Relaxed point defects in CaAu3Nb5Ta6O30 (R3)

Each is one defect in a periodic cell, named by the atoms that it adds and removes. Nearby atoms may have rearranged, and its site needn't be the most stable one. Unless it was free, the lattice is the bulk crystal's, which may come from another functional.

O in place of one Ta atom (Au9Ca3Nb15O91Ta17, charge -5), loosely relaxed in r2SCAN:
135
Lattice="-9.377 -5.4138 0 0 -10.8276 0 -3.1257 1.8046 16.4841" pbc="T T T"
Nb -7.399 -12.807 0.04
O -7.887 -10.819 0.009
O -2.306 -6.798 0.002
Nb -1.196 -8.829 0.073
Nb -0.812 -5.397 0.083
O -3.188 -9.012 0.416
O -6.245 -3.621 0.364
O -9.372 -8.977 0.451
O -7.215 -8.249 1.844
O -4.805 -7.463 1.837
O -6.706 -5.823 1.789
O -3.85 -11.242 1.912
O -3.978 -3.052 1.88
O -1.656 -1.904 1.916
O -7.93 -12.804 1.955
O -0.909 -8.471 1.996
O -0.671 -5.861 1.997
Au -7.768 -9.783 2.986
Au -7.768 -4.651 2.989
Au -6.295 -12.833 3.138
Au -3.249 -7.237 3.064
Au -4.576 -4.55 3.134
Au -4.822 -10.017 3.225
Au -1.706 -9.855 3.242
Au -9.451 -7.086 3.159
Au -1.497 -4.468 3.211
Nb -6.177 -7.302 3.353
Nb -3.12 -1.726 3.351
Nb -9.329 -12.629 3.654
O -8.351 -11.186 4.202
O -8.694 -14.367 4.334
O -7.845 -7.099 4.404
O -1.776 -7.093 4.377
O -4.714 -2.082 4.382
O -5.418 -5.86 4.456
O -2.269 -3.088 4.475
O -2.504 -11.138 4.59
O -5.541 -8.64 4.595
O -5.701 -11.017 5.533
O -3.076 -5.245 5.769
O -9.319 -12.669 5.907
O -9.568 -5.477 6.095
O -7.813 -8.939 6.281
O -6.979 -2.706 6.321
O -7.218 -5.194 6.413
Ta -8.689 -3.702 6.442
O -10.111 -7.814 6.525
O -3.772 -7.265 6.492
Ta -8.241 -7.015 6.504
Ta -1.831 -6.741 6.477
Ta -4.964 -5.722 6.491
O -4.589 -3.699 6.524
Ta -5.368 -1.838 6.536
Ta -5.989 -9.379 6.579
O -1.443 -8.908 6.617
Ta -2.284 -3.526 6.557
O -3.267 -1.652 6.618
Ta -2.28 0.113 6.634
O -10.377 -10.436 6.746
O -6.192 -7.3 6.674
O -3.888 -9.88 6.793
O -6.977 -11.1 7.282
O -8.293 -6.877 8.423
O -1.988 -6.862 8.417
O -4.897 -5.566 8.422
O -8.693 -3.679 8.37
O -7.682 -11.031 8.503
O -5.704 -9.203 8.491
O -2.543 -3.681 8.464
O -5.189 -1.623 8.455
O -1.786 -0.269 8.452
O -9.417 -12.581 10.118
O -6.174 -7.174 10.175
O -3.133 -1.885 10.246
O -10.878 -14.495 10.347
Ta -8.175 -11.018 10.296
O -3.945 -10.49 10.313
O -9.998 -10.225 10.254
Ta -5.408 -9.049 10.313
O -3.834 -7.874 10.345
Ta -2.072 -7.171 10.257
Ta -8.161 -7.024 10.304
Ta -5.15 -5.422 10.281
O -7.113 -4.976 10.301
Ta -8.581 -3.574 10.275
Ta -2.097 -3.648 10.29
Ta -5.12 -1.616 10.319
Ta -1.974 -0.252 10.329
O -7.715 -8.994 10.42
O -10.132 -7.592 10.373
O -7.098 -2.19 10.397
O -4.921 -3.57 10.482
O -3.116 -5.416 10.576
O -9.369 -5.414 10.743
O -6.225 -10.835 10.886
O -11.052 -12.344 12.241
O -8.381 -11.26 12.28
O -5.553 -8.758 12.332
O -7.867 -6.952 12.302
O -11.496 -5.912 12.319
O -5.156 -5.882 12.264
O -2.47 -3.432 12.281
O -8.789 -3.311 12.267
O -4.818 -1.639 12.359
Nb -9.413 -12.583 13.313
Nb -6.179 -7.202 13.291
Nb -3.159 -1.894 13.292
Ca -6.273 -10.82 13.41
Ca -9.385 -5.383 13.397
Ca -3.128 -5.423 13.5
O -6.895 -8.708 14.537
O -10.9 -6.989 14.539
O -7.243 -5.899 14.516
O -9.987 -3.291 14.532
O -7.782 -1.54 14.532
O -4.128 -0.498 14.536
O -10.421 -11.353 14.573
O -4.673 -6.959 14.59
O -3.704 -3.307 14.588
O -6.289 -10.819 15.991
O -9.384 -5.375 15.955
O -3.135 -5.411 16.056
O -11.773 -13.061 16.445
Nb -7.159 -9.001 16.421
O -8.666 -7.689 16.43
Nb -10.531 -7.041 16.409
Nb -7.371 -5.54 16.381
O -11.779 -4.92 16.427
Nb -10.338 -3.586 16.432
O -7.643 -3.604 16.402
O -5.411 -2.21 16.44
Nb -7.383 -1.669 16.446
Nb -4.296 -0.166 16.407
O -8.654 -10.336 16.451
O -4.739 -9.003 16.473

O in place of one Nb atom (Au9Ca3Nb14O91Ta18, charge -3), loosely relaxed in r2SCAN:
135
Lattice="-9.377 -5.4138 0 0 -10.8276 0 -3.1257 1.8046 16.4841" pbc="T T T"
O -1.618 -10.916 0.009
Nb -7.384 -8.819 0.033
Nb -4.344 -7.431 0.065
Nb -7.064 -5.469 0.067
O -6.331 -14.363 0.338
O -9.421 -9.166 0.334
O -3.024 -9 0.388
O -4.023 -2.969 1.8
O -7.832 -12.68 1.899
O -7.229 -8.726 1.852
O -0.814 -8.508 1.941
O -4.618 -7.313 1.871
O -0.8 -5.874 1.868
O -6.962 -5.705 1.881
O -3.781 -11.173 1.994
O -1.556 -1.979 1.985
Au -9.24 -7.281 3.139
Au -4.653 -4.405 3.081
Au -6.27 -12.612 3.207
Nb -9.354 -12.519 3.211
Au -1.521 -9.94 3.184
Au -4.811 -9.825 3.157
Au -1.603 -4.553 3.182
Au -7.888 -9.973 3.259
Au -3.229 -7.242 3.288
Au -7.784 -4.542 3.273
Nb -3.182 -1.873 3.254
O -6.377 -7.448 4.062
O -2.255 -0.523 4.442
O -8.715 -14.021 4.485
O -4.712 -12.538 4.519
O -5.921 -8.766 4.525
O -7.725 -7.216 4.519
O -1.601 -7.099 4.51
O -2.373 -3.238 4.536
O -8.517 -11.358 4.579
O -5.138 -5.478 4.641
O -6.248 -10.808 6.047
O -9.351 -5.424 6.003
O -3.05 -5.392 6.236
O -1.486 -9.098 6.437
O -3.855 -7.898 6.36
O -7.117 -12.978 6.489
O -3.935 -10.483 6.481
O -9.944 -10.17 6.481
O -10.101 -7.557 6.479
Ta -2.112 -7.181 6.465
Ta -5.158 -5.372 6.466
O -7.143 -4.981 6.54
Ta -8.619 -3.561 6.488
Ta -2.07 -3.648 6.516
Ta -1.945 -0.266 6.476
Ta -8.169 -11.009 6.608
O -7.673 -8.982 6.633
Ta -5.449 -9.044 6.626
Ta -8.141 -6.952 6.625
O -4.931 -3.511 6.649
O -3.109 -1.886 6.634
Ta -5.099 -1.565 6.583
O -9.467 -12.573 6.691
O -6.154 -7.152 6.668
O -2.103 -6.865 8.35
O -1.719 -0.243 8.349
O -7.927 -11.089 8.443
O -8.298 -6.742 8.443
O -4.77 -5.688 8.408
O -8.745 -3.79 8.374
O -2.414 -3.779 8.369
O -5.198 -1.286 8.419
O -5.558 -9.216 8.452
O -3.144 -1.769 10.033
O -9.349 -12.647 10.056
O -6.281 -7.264 10.092
Ta -1.951 -7.033 10.235
Ta -5.113 -5.601 10.226
O -10.978 -14.434 10.281
O -10.236 -10.437 10.279
O -10.215 -7.648 10.314
O -3.874 -7.647 10.336
O -6.963 -4.908 10.285
Ta -8.432 -3.627 10.253
O -4.619 -3.608 10.297
Ta -2.336 -3.599 10.269
O -6.978 -2.296 10.331
Ta -5.125 -1.643 10.341
Ta -1.959 -0.132 10.258
Ta -8.286 -10.964 10.361
O -3.861 -10.342 10.356
O -8.039 -9.041 10.357
Ta -5.267 -9.003 10.396
Ta -8.287 -7.143 10.361
O -6.267 -10.79 10.676
O -9.351 -5.412 10.673
O -3.136 -5.424 10.708
O -11.047 -12.429 12.228
O -8.372 -11.324 12.245
O -11.468 -5.897 12.215
O -5.217 -5.919 12.244
O -8.749 -3.368 12.207
O -2.493 -3.348 12.237
O -4.771 -1.537 12.239
O -5.63 -8.762 12.264
O -7.916 -6.993 12.252
Nb -9.459 -12.734 13.304
Ca -3.131 -5.427 13.306
Nb -3.038 -1.802 13.319
Ca -6.256 -10.805 13.372
Nb -6.238 -7.108 13.388
Ca -9.373 -5.413 13.399
O -7.765 -1.57 14.445
O -10.422 -11.302 14.488
O -6.823 -8.708 14.531
O -10.903 -7.037 14.453
O -4.573 -6.987 14.55
O -7.222 -5.894 14.455
O -3.797 -3.388 14.47
O -10.032 -3.29 14.467
O -4.125 -0.545 14.516
O -9.391 -5.428 15.894
O -6.244 -10.836 15.952
O -3.126 -5.418 16.135
Nb -10.457 -10.842 16.346
O -10.698 -8.982 16.307
O -5.643 -4.837 16.341
Nb -4.19 -3.651 16.322
Nb -7.513 -1.606 16.33
O -11.788 -13.308 16.392
O -8.5 -10.384 16.42
Nb -6.996 -8.984 16.434
O -8.477 -7.58 16.441
O -7.961 -3.573 16.41
O -5.535 -2.193 16.427
Nb -4.269 -0.301 16.425
Nb -4.157 -7.187 16.45
O -11.708 -5.127 16.469

O in place of one Nb atom (Au9Ca3Nb14O91Ta18, charge -5), loosely relaxed in r2SCAN:
135
Lattice="-9.377 -5.4138 0 0 -10.8276 0 -3.1257 1.8046 16.4841" pbc="T T T"
Nb -4.178 -7.314 0.002
Nb -7.392 -8.774 0.095
Nb -6.968 -5.418 0.072
O -3.021 -9.052 0.238
O -6.179 -3.524 0.404
O -9.394 -9.047 0.466
O -3.707 -11.141 1.807
O -0.855 -8.508 1.824
O -4.559 -7.407 1.805
O -3.926 -2.888 1.766
O -7.119 -8.66 1.896
O -6.954 -5.67 1.883
O -1.584 -1.878 1.926
O -7.841 -12.733 1.979
O -0.691 -5.835 1.97
Au -4.675 -4.271 2.995
Au -4.658 -9.921 3.13
Au -1.536 -9.894 3.149
Au -9.342 -7.216 3.147
Nb -9.466 -12.709 3.216
Au -1.561 -4.482 3.212
Au -6.268 -12.553 3.254
Au -7.778 -9.887 3.327
Au -3.186 -7.227 3.257
Au -7.872 -4.577 3.285
Nb -3.247 -1.697 3.252
O -8.525 -11.369 4.523
O -1.602 -7.11 4.544
O -5.574 -5.17 4.489
O -2.457 -3.146 4.458
O -2.264 -0.439 4.476
O -8.733 -14.062 4.554
O -4.718 -12.501 4.572
O -7.993 -7.106 4.589
O -5.255 -6.601 4.627
O -5.449 -8.993 4.675
O -3.104 -5.492 6.046
O -6.391 -10.981 6.241
O -9.428 -5.329 6.151
O -6.872 -13.353 6.445
O -10.158 -10.235 6.444
O -1.869 -9.088 6.427
Ta -8.238 -7.015 6.406
Ta -5.09 -5.73 6.422
Ta -8.386 -10.942 6.533
Ta -5.556 -9.116 6.507
O -7.793 -9.049 6.51
O -10.232 -7.582 6.458
Ta -2.095 -7.211 6.518
O -7.073 -5.137 6.541
O -4.537 -3.657 6.525
Ta -8.382 -3.637 6.519
Ta -2.362 -3.633 6.484
Ta -2.001 -0.222 6.525
O -4.034 -10.54 6.557
O -4.001 -7.671 6.634
Ta -5.099 -1.645 6.634
O -9.409 -12.698 6.663
O -3.132 -1.824 6.732
O -6.306 -7.297 6.899
O -8.079 -11.098 8.406
O -8.473 -6.79 8.407
O -2.011 -6.773 8.369
O -4.823 -5.636 8.366
O -8.717 -3.784 8.387
O -2.434 -3.803 8.381
O -1.757 -0.189 8.405
O -5.573 -9.377 8.485
O -5.251 -1.472 8.481
O -9.319 -12.613 10.11
O -6.269 -7.314 10.058
O -3.208 -1.764 10.084
Ta -8.262 -7.03 10.203
Ta -5.112 -5.681 10.199
O -10.843 -14.421 10.301
Ta -11.299 -12.424 10.256
Ta -8.299 -10.85 10.313
O -10.26 -10.413 10.319
Ta -5.227 -9.071 10.283
O -8.071 -8.986 10.321
O -10.266 -7.597 10.331
O -3.876 -7.6 10.251
O -7.074 -5.079 10.256
O -4.638 -3.686 10.325
Ta -8.555 -3.647 10.28
Ta -2.354 -3.579 10.276
Ta -1.963 -0.189 10.298
O -3.745 -10.234 10.436
O -6.982 -2.491 10.415
Ta -5.225 -1.796 10.397
O -6.269 -10.852 10.653
O -3.139 -5.431 10.712
O -9.382 -5.425 10.763
O -11.045 -12.414 12.247
O -8.364 -11.294 12.217
O -5.636 -8.783 12.217
O -5.244 -5.899 12.225
O -7.946 -7.015 12.257
O -11.464 -5.876 12.285
O -8.74 -3.367 12.259
O -2.521 -3.344 12.251
O -4.789 -1.58 12.266
Nb -6.31 -7.17 13.228
Nb -9.422 -12.682 13.3
Ca -6.217 -10.8 13.323
Ca -3.145 -5.4 13.315
Ca -9.355 -5.427 13.449
Nb -3.022 -1.785 13.363
O -4.535 -7.029 14.441
O -7.724 -1.512 14.44
O -10.388 -11.276 14.498
O -6.832 -8.749 14.462
O -10.874 -7.079 14.497
O -7.183 -5.955 14.48
O -3.769 -3.347 14.517
O -9.988 -3.245 14.488
O -4.102 -0.532 14.518
O -9.304 -5.405 15.945
O -6.201 -10.734 15.977
O -3.162 -5.436 16.032
Nb -7.221 -8.946 16.323
O -8.625 -7.681 16.345
Nb -4.179 -7.21 16.291
Nb -7.378 -1.555 16.315
O -11.568 -13.007 16.413
Nb -10.54 -11 16.395
O -8.601 -10.363 16.376
O -4.346 -9.081 16.378
O -11.607 -5.097 16.43
O -5.518 -4.775 16.416
Nb -3.954 -3.59 16.401
O -7.867 -3.532 16.385
O -5.443 -2.168 16.409
Nb -4.223 -0.224 16.448
O -11.005 -9.035 16.455

O in place of one Nb atom (Au9Ca3Nb14O91Ta18, charge -7), relaxed in r2SCAN:
135
Lattice="-9.377 -5.4138 0 0 -10.8276 0 -3.1257 1.8046 16.4841" pbc="T T T"
Nb -7.347 -5.335 0.019
O -8.816 -15.104 0.138
O -5.565 -11.881 0.108
O -4.373 -5.485 0.136
O -6.255 -3.597 0.374
O -9.391 -9.021 0.476
O -3.125 -9.021 0.778
O -3.842 -11.263 1.825
O -0.843 -8.499 1.86
O -4.754 -7.309 1.86
O -7.797 -12.7 1.974
O -7.095 -8.499 1.968
O -6.964 -5.793 1.968
O -0.7 -5.835 1.955
O -3.989 -3.155 1.964
O -1.587 -1.894 1.98
Au -4.689 -9.94 3.104
Au -1.566 -9.922 3.111
Au -3.15 -7.21 3.094
Nb -3.227 -1.669 3.118
Nb -9.451 -12.753 3.16
Au -7.827 -9.906 3.232
Au -9.362 -7.239 3.224
Au -1.545 -4.501 3.218
Au -6.249 -12.631 3.27
Nb -6.06 -7.158 3.283
Au -7.829 -4.509 3.267
Au -4.669 -4.52 3.286
O -7.758 -7.086 4.432
O -8.72 -14.035 4.53
O -8.495 -11.368 4.463
O -5.505 -8.653 4.451
O -1.63 -7.121 4.476
O -2.467 -3.221 4.481
O -4.676 -1.719 4.525
O -2.248 -0.481 4.451
O -5.331 -5.879 4.604
O -6.239 -10.833 6.012
O -9.357 -5.412 6.052
O -3.124 -5.417 6.154
Ta -8.191 -11.013 6.449
O -10.003 -10.208 6.385
O -1.5 -9.088 6.447
O -10.131 -7.576 6.423
Ta -2.112 -3.629 6.403
O -7.102 -13.003 6.475
O -3.934 -10.493 6.473
O -7.69 -9.011 6.459
O -3.832 -7.881 6.459
Ta -2.099 -7.164 6.482
O -7.107 -4.975 6.524
Ta -8.598 -3.586 6.538
O -4.903 -3.553 6.517
Ta -5.103 -1.586 6.532
Ta -1.952 -0.26 6.474
O -9.453 -12.587 6.645
Ta -5.447 -9.06 6.608
O -6.162 -7.183 6.611
Ta -8.146 -6.98 6.576
O -3.117 -1.878 6.632
Ta -5.129 -5.436 6.658
O -7.982 -11.049 8.34
O -2.088 -6.82 8.338
O -2.408 -3.782 8.292
O -1.757 -0.245 8.338
O -5.573 -9.187 8.403
O -8.244 -6.839 8.376
O -4.886 -5.668 8.433
O -8.748 -3.787 8.382
O -5.19 -1.36 8.381
O -9.391 -12.636 10.005
O -3.13 -1.813 10.032
O -10.026 -7.815 10.142
O -3.861 -10.208 10.191
O -4.917 -3.646 10.175
Ta -2.096 -3.568 10.167
Ta -2.118 -0.041 10.227
O -10.955 -14.371 10.306
Ta -8.169 -11.046 10.263
O -10.107 -10.425 10.28
O -6.258 -7.216 10.335
Ta -1.998 -6.965 10.267
Ta -8.602 -3.649 10.319
O -7.109 -2.272 10.312
Ta -5.152 -1.808 10.269
O -7.716 -9.094 10.434
O -3.904 -7.547 10.443
O -7.149 -5.014 10.447
Ta -8.224 -7.054 10.542
O -9.494 -5.427 10.526
O -6.203 -10.923 10.608
Ta -5.416 -9.005 10.556
Ta -5.131 -5.596 10.557
O -3.084 -5.303 10.55
O -10.971 -12.303 12.214
O -8.327 -11.436 12.216
O -11.521 -5.878 12.17
O -8.901 -3.353 12.236
O -2.423 -3.305 12.155
O -4.748 -1.647 12.189
O -5.333 -9.134 12.328
O -8.405 -7.032 12.312
O -5.03 -5.456 12.329
Ca -6.265 -10.942 13.321
Nb -3.062 -1.829 13.264
Nb -9.405 -12.621 13.373
Ca -9.463 -5.353 13.428
Ca -3.028 -5.372 13.355
O -7.414 -9.367 14.37
O -3.822 -7.164 14.38
O -7.494 -5.136 14.395
O -10.95 -6.92 14.514
O -3.648 -3.331 14.484
O -4.174 -0.594 14.487
O -10.286 -11.257 14.554
O -10.106 -3.24 14.582
O -7.755 -1.699 14.551
O -6.255 -7.219 14.991
Nb -7.012 -8.867 16.051
Nb -4.452 -7.048 16.064
Nb -7.31 -5.743 16.083
O -9.416 -5.284 16.122
O -12.378 -10.869 16.158
O -6.352 -10.921 16.183
O -4.838 -9.115 16.228
O -8.605 -7.5 16.225
O -5.319 -5.045 16.233
O -11.019 -8.92 16.43
O -11.78 -5.072 16.449
Nb -3.842 -3.661 16.391
O -5.353 -2.248 16.405
Nb -4.387 -0.273 16.371
Nb -10.336 -10.831 16.472
Nb -10.534 -6.892 16.482
Nb -7.363 -1.881 16.453

O in place of one Nb atom (Au9Ca3Nb14O91Ta18, charge -4, atomic moments summing to 0.9 μB), loosely relaxed in r2SCAN:
135
Lattice="-9.377 -5.4138 0 0 -10.8276 0 -3.1257 1.8046 16.4841" pbc="T T T"
Nb -7.405 -8.771 0.092
Nb -6.98 -5.411 0.072
O -3.031 -9.048 0.236
O -6.194 -3.515 0.415
O -9.407 -9.048 0.48
O -3.704 -11.127 1.794
O -0.866 -8.5 1.84
O -4.548 -7.41 1.809
O -3.964 -2.882 1.806
O -7.122 -8.658 1.897
O -6.955 -5.689 1.88
O -7.832 -12.714 1.987
O -0.73 -5.847 1.993
O -1.578 -1.893 1.952
Au -4.757 -4.237 3.036
Au -4.669 -9.913 3.111
Nb -9.415 -12.716 3.215
Au -1.536 -9.887 3.158
Au -9.327 -7.248 3.169
Au -1.663 -4.528 3.2
Nb -3.213 -1.636 3.237
Au -6.265 -12.53 3.26
Au -7.799 -9.873 3.321
Au -3.191 -7.27 3.273
Au -7.885 -4.595 3.27
O -2.491 -3.158 4.431
O -8.535 -11.345 4.519
O -1.598 -7.136 4.537
O -5.602 -5.251 4.485
O -2.24 -0.431 4.488
O -8.715 -14.07 4.55
O -4.705 -12.478 4.558
O -7.946 -7.106 4.576
O -5.148 -6.611 4.573
O -5.462 -8.999 4.661
O -3.092 -5.496 6.038
O -9.416 -5.335 6.141
O -6.383 -10.981 6.233
O -6.867 -13.351 6.437
O -10.152 -10.234 6.437
O -1.846 -9.092 6.444
O -10.224 -7.589 6.435
Ta -8.231 -7.014 6.396
Ta -8.376 -10.933 6.545
Ta -5.538 -9.126 6.5
O -7.786 -9.045 6.508
Ta -2.074 -7.214 6.518
Ta -5.062 -5.731 6.454
O -7.057 -5.13 6.544
O -4.54 -3.667 6.5
Ta -8.374 -3.642 6.529
Ta -2.352 -3.633 6.477
Ta -1.987 -0.223 6.547
O -4.019 -10.534 6.555
O -3.983 -7.674 6.632
Ta -5.096 -1.648 6.623
O -9.392 -12.695 6.652
O -3.128 -1.827 6.712
O -6.284 -7.29 6.835
O -8.074 -11.097 8.41
O -8.448 -6.8 8.395
O -1.997 -6.768 8.366
O -4.815 -5.633 8.363
O -8.718 -3.787 8.388
O -2.438 -3.802 8.371
O -1.737 -0.208 8.413
O -5.584 -9.358 8.476
O -5.239 -1.472 8.47
O -9.316 -12.614 10.115
O -6.264 -7.306 10.057
O -3.203 -1.765 10.086
O -3.874 -7.598 10.25
Ta -8.261 -7.031 10.198
Ta -5.113 -5.676 10.215
O -10.844 -14.422 10.305
Ta -11.298 -12.423 10.255
Ta -8.297 -10.85 10.32
O -10.256 -10.41 10.321
Ta -5.228 -9.066 10.279
O -8.062 -8.985 10.328
O -10.259 -7.602 10.332
O -7.067 -5.072 10.256
O -4.637 -3.684 10.321
Ta -8.551 -3.645 10.283
Ta -2.349 -3.578 10.271
Ta -1.962 -0.186 10.311
O -3.747 -10.235 10.425
O -6.979 -2.485 10.411
Ta -5.22 -1.791 10.391
O -6.264 -10.849 10.65
O -3.136 -5.429 10.712
O -9.377 -5.425 10.763
O -11.04 -12.412 12.249
O -8.356 -11.299 12.224
O -5.633 -8.78 12.215
O -5.242 -5.896 12.225
O -7.94 -7.011 12.254
O -11.464 -5.881 12.29
O -8.731 -3.373 12.265
O -2.525 -3.346 12.251
O -4.787 -1.579 12.266
Nb -6.311 -7.172 13.224
Nb -9.416 -12.693 13.292
Ca -6.222 -10.806 13.318
Ca -3.148 -5.403 13.308
Ca -9.359 -5.43 13.447
Nb -3.03 -1.796 13.357
O -4.535 -7.033 14.445
O -10.397 -11.264 14.491
O -6.839 -8.755 14.454
O -10.891 -7.078 14.507
O -7.183 -5.962 14.484
O -3.779 -3.347 14.527
O -9.993 -3.239 14.491
O -7.74 -1.505 14.463
O -4.116 -0.538 14.526
O -9.319 -5.398 15.939
O -6.211 -10.731 16
O -3.175 -5.434 16.058
Nb -7.234 -8.938 16.308
O -8.631 -7.663 16.341
Nb -4.193 -7.209 16.293
Nb -7.389 -1.547 16.336
O -11.578 -13.004 16.416
Nb -10.548 -10.998 16.368
O -8.614 -10.349 16.385
O -4.357 -9.082 16.403
O -11.62 -5.097 16.436
O -5.535 -4.772 16.415
Nb -3.969 -3.59 16.407
O -7.88 -3.526 16.402
O -5.459 -2.165 16.432
Nb -4.231 -0.226 16.44
O -11.016 -9.032 16.462
Nb -7.324 -5.506 16.48

O in place of one Nb atom (Au9Ca3Nb14O91Ta18, charge -6, atomic moments summing to 0.9 μB), relaxed in r2SCAN:
135
Lattice="-9.377 -5.4138 0 0 -10.8276 0 -3.1257 1.8046 16.4841" pbc="T T T"
Nb -7.328 -5.343 0.02
O -8.798 -15.087 0.145
O -5.564 -11.903 0.114
O -4.389 -5.475 0.146
O -6.254 -3.597 0.379
O -9.39 -9.019 0.469
O -3.128 -9.022 0.668
O -3.823 -11.248 1.822
O -0.872 -8.491 1.862
O -4.746 -7.333 1.857
O -0.699 -5.835 1.943
O -7.807 -12.713 1.971
O -7.093 -8.501 1.956
O -6.949 -5.797 1.961
O -3.991 -3.143 1.962
O -1.587 -1.893 1.969
Au -4.692 -9.95 3.103
Au -1.555 -9.922 3.115
Au -3.155 -7.201 3.095
Nb -3.22 -1.669 3.127
Nb -9.454 -12.744 3.17
Au -7.824 -9.908 3.224
Au -9.36 -7.242 3.214
Au -1.543 -4.5 3.207
Au -6.251 -12.634 3.264
Nb -6.063 -7.158 3.296
Au -7.824 -4.513 3.259
Au -4.667 -4.516 3.283
O -5.5 -8.657 4.444
O -7.754 -7.092 4.423
O -2.244 -0.479 4.45
O -8.719 -14.038 4.522
O -8.5 -11.369 4.454
O -1.636 -7.121 4.474
O -2.461 -3.217 4.472
O -4.677 -1.719 4.519
O -5.328 -5.876 4.601
O -6.24 -10.833 6.008
O -9.357 -5.414 6.05
O -3.125 -5.417 6.155
O -9.999 -10.207 6.379
O -1.496 -9.089 6.446
O -10.131 -7.574 6.425
Ta -2.109 -3.631 6.402
O -7.107 -12.999 6.473
Ta -8.19 -11.016 6.452
O -3.935 -10.498 6.475
O -7.687 -9.011 6.46
O -3.83 -7.888 6.46
Ta -2.103 -7.167 6.485
O -7.109 -4.977 6.527
Ta -8.601 -3.587 6.537
O -4.907 -3.551 6.515
Ta -5.102 -1.585 6.533
Ta -1.95 -0.263 6.48
O -9.456 -12.586 6.643
Ta -5.448 -9.062 6.615
O -6.159 -7.182 6.609
Ta -8.144 -6.98 6.586
O -3.116 -1.881 6.628
Ta -5.131 -5.432 6.664
O -7.98 -11.047 8.342
O -2.091 -6.817 8.341
O -2.401 -3.784 8.292
O -1.755 -0.243 8.343
O -5.572 -9.193 8.408
O -8.247 -6.839 8.382
O -4.884 -5.662 8.438
O -8.749 -3.789 8.383
O -5.194 -1.363 8.384
O -9.391 -12.636 10.01
O -3.128 -1.814 10.036
O -3.865 -10.209 10.204
O -10.023 -7.815 10.155
O -4.916 -3.649 10.188
Ta -2.092 -3.567 10.164
Ta -2.121 -0.038 10.228
O -10.956 -14.37 10.309
Ta -8.169 -11.045 10.262
O -10.106 -10.426 10.284
O -6.259 -7.216 10.321
Ta -2 -6.965 10.264
Ta -8.601 -3.65 10.314
O -7.109 -2.272 10.315
Ta -5.153 -1.811 10.267
O -7.715 -9.095 10.44
O -3.905 -7.546 10.446
O -7.15 -5.014 10.45
Ta -8.222 -7.053 10.549
O -9.496 -5.427 10.547
O -6.202 -10.925 10.629
Ta -5.42 -9.003 10.562
Ta -5.132 -5.6 10.561
O -3.083 -5.301 10.571
O -10.972 -12.308 12.22
O -8.33 -11.434 12.223
O -11.529 -5.874 12.176
O -8.9 -3.351 12.24
O -2.413 -3.299 12.16
O -4.745 -1.657 12.195
O -5.35 -9.111 12.339
O -8.378 -7.029 12.325
O -5.044 -5.484 12.339
Ca -6.251 -10.961 13.286
Ca -3.017 -5.348 13.314
Nb -3.062 -1.83 13.257
Nb -9.406 -12.622 13.358
Ca -9.491 -5.354 13.395
O -7.416 -9.377 14.353
O -3.809 -7.156 14.368
O -7.509 -5.125 14.385
O -10.951 -6.914 14.52
O -3.644 -3.336 14.487
O -4.18 -0.593 14.492
O -10.298 -11.267 14.565
O -10.093 -3.245 14.593
O -7.757 -1.687 14.562
O -6.255 -7.215 15.124
Nb -7.06 -8.94 16.045
Nb -4.365 -7.049 16.06
Nb -7.35 -5.664 16.082
O -9.424 -5.284 16.122
O -12.375 -10.861 16.159
O -6.35 -10.924 16.179
O -4.848 -9.105 16.214
O -8.593 -7.496 16.209
O -5.322 -5.056 16.223
O -11.012 -8.925 16.433
Nb -3.853 -3.649 16.389
O -5.359 -2.248 16.406
Nb -4.374 -0.265 16.368
Nb -10.354 -10.847 16.473
Nb -10.537 -6.907 16.481
O -11.782 -5.061 16.451
Nb -7.367 -1.858 16.454
